Relaxed structures: P42/mnm ZnF2(110) on Fm-3m BaS(100)

2 cells of ZnF2(110) on 2 of BaS(100), with [1-10] along [001]; the film is strained by +2.0% and −3.5% in the plane and −0.2% along its normal. The learned potential PET-MAD placed the film on the substrate, for up to three pairs of terminations. DFT then relaxed up to 6 Å on each side of the interface, with the rest of the substrate held and the rest of the film rigid, and the same atoms of each slab alone.

The interface (12 Ba, 48 F, 12 S and 24 Zn atoms), relaxed in r2SCAN+rVV10:
96
Lattice="4.517 4.517 0 -4.517 4.517 0 0 0 50.4" pbc="T T F"
S 0.002 0.002 6.585
Ba -2.255 2.259 6.579
S 0.002 4.519 6.585
Ba -2.255 6.776 6.579
Ba 0.004 0.004 9.72
S -2.257 2.264 9.711
S 2.26 2.264 9.711
Ba 0.004 4.521 9.72
S 0 0 12.928
Ba -2.259 2.259 12.928
Ba 2.259 2.259 12.928
S 0 4.517 12.928
Ba 0 0 16.122
S -2.259 2.259 16.122
S 2.259 2.259 16.122
Ba 0 4.517 16.122
S 0.043 0.046 19.356
Ba 2.295 2.297 19.359
S -0.045 4.474 19.356
Ba 2.22 6.74 19.36
Ba 0.104 0.108 22.539
S 2.436 2.44 22.52
Ba -0.108 4.414 22.539
S 2.077 6.599 22.521
F -0.002 2.261 24.63
F -2.26 4.52 24.63
F 4.241 4.245 25.524
F 0.272 4.793 25.523
Zn 1.167 1.172 25.806
Zn -1.171 3.351 25.806
Zn 2.256 4.52 25.843
Zn -0.002 6.778 25.843
F 2.55 2.555 25.999
F 1.964 6.485 25.999
F -0.003 2.261 27.16
F -2.26 4.52 27.161
F 2.256 4.519 27.84
F -0.004 6.778 27.84
F 0.236 0.241 29.144
Zn -0.003 2.261 29.148
F -0.242 4.281 29.144
Zn -2.261 4.519 29.148
F 2.01 2.015 29.168
F -2.016 2.507 29.168
Zn 3.38 3.385 29.161
Zn 1.131 5.653 29.161
F 2.256 4.519 30.449
F -0.003 6.778 30.449
F -0.003 2.262 31.143
F -2.261 4.52 31.143
Zn 1.125 1.132 32.449
Zn -1.134 3.391 32.449
F 4.266 4.276 32.445
Zn 2.256 4.518 32.449
F 2.008 6.535 32.445
Zn -0.003 6.777 32.449
F 0.245 4.76 32.452
F -2.013 7.018 32.452
F -0.003 2.261 33.754
F -2.261 4.519 33.754
F 2.256 4.52 34.448
F -0.003 6.779 34.448
F 2.008 2.018 35.75
Zn -0.003 2.26 35.754
F -2.013 2.501 35.757
Zn 3.383 3.391 35.754
F -0.251 4.276 35.75
Zn -2.261 4.518 35.754
F -4.272 4.76 35.757
Zn 1.125 5.649 35.754
F 2.256 4.519 37.059
F -0.003 6.778 37.059
F -0.003 2.262 37.753
F -2.261 4.52 37.753
Zn 1.127 1.132 39.005
Zn -1.132 3.391 39.005
F 4.271 4.276 39.045
F 2.012 6.535 39.045
F 2.499 2.505 39.05
Zn 2.256 4.521 39.104
F 0.24 4.764 39.05
Zn -0.003 6.779 39.104
F 0 2.262 40.319
F -2.259 4.521 40.319
F 2.261 4.525 41.091
F 0.003 6.784 41.091
Zn 0.001 2.264 42.268
Zn -2.258 4.522 42.268
F 0.292 0.296 42.49
F 1.969 1.972 42.486
F -1.967 2.555 42.49
Zn 3.39 3.39 42.549
F -0.289 4.231 42.486
Zn 1.132 5.649 42.549
F 2.261 4.518 43.666
F 0.002 6.776 43.666

The strained slab of P42/mnm ZnF2(110) alone (48 F and 24 Zn atoms), relaxed in r2SCAN+rVV10:
72
Lattice="4.517 4.517 0 -4.517 4.517 0 0 0 33.6" pbc="T T F"
F -0.009 2.256 7.243
F -2.267 4.515 7.243
Zn 1.127 1.134 8.351
F 2.546 2.553 8.406
Zn -1.131 3.392 8.351
F 4.226 4.234 8.433
F 0.287 4.811 8.406
F 1.968 6.492 8.433
Zn 2.255 4.521 8.645
Zn -0.003 6.779 8.645
F 0.002 2.269 9.81
F -2.256 4.528 9.811
F 2.248 4.515 10.583
F -0.01 6.774 10.583
F 0.235 0.244 11.844
Zn -0.005 2.262 11.796
F -2.023 2.503 11.844
Zn -2.264 4.521 11.796
F 2.01 2.019 11.853
Zn 3.382 3.39 11.901
F -0.248 4.278 11.853
Zn 1.123 5.649 11.901
F 2.252 4.519 13.148
F -0.006 6.778 13.148
F -0.006 2.262 13.842
F -2.265 4.521 13.842
Zn 1.121 1.133 15.148
Zn -1.137 3.391 15.148
F 4.263 4.277 15.144
Zn 2.252 4.519 15.148
F 2.005 6.535 15.144
Zn -0.006 6.777 15.148
F 2.501 2.502 15.151
F 0.242 4.76 15.151
F -0.006 2.261 16.453
F -2.265 4.519 16.453
F 2.252 4.521 17.147
F -0.006 6.779 17.147
F 2.005 2.018 18.449
F -0.254 4.277 18.449
F 0.242 0.243 18.456
Zn -0.006 2.26 18.453
F -2.017 2.502 18.456
Zn 3.38 3.391 18.453
Zn -2.265 4.519 18.453
Zn 1.121 5.65 18.453
F 2.252 4.519 19.758
F -0.006 6.778 19.758
F -0.006 2.262 20.452
F -2.265 4.521 20.452
Zn 1.123 1.133 21.704
F 2.496 2.506 21.749
Zn -1.135 3.391 21.704
F 4.267 4.277 21.744
F 0.237 4.764 21.749
F 2.009 6.535 21.744
Zn 2.252 4.521 21.803
Zn -0.006 6.779 21.803
F -0.004 2.263 23.017
F -2.262 4.521 23.017
F 2.258 4.526 23.79
F -0.001 6.784 23.79
Zn -0.003 2.264 24.966
Zn -2.261 4.523 24.966
F 0.288 0.296 25.189
F 1.966 1.972 25.185
F -1.97 2.555 25.189
Zn 3.387 3.391 25.248
F -0.293 4.231 25.185
Zn 1.129 5.649 25.248
F 2.257 4.518 26.365
F -0.001 6.777 26.365
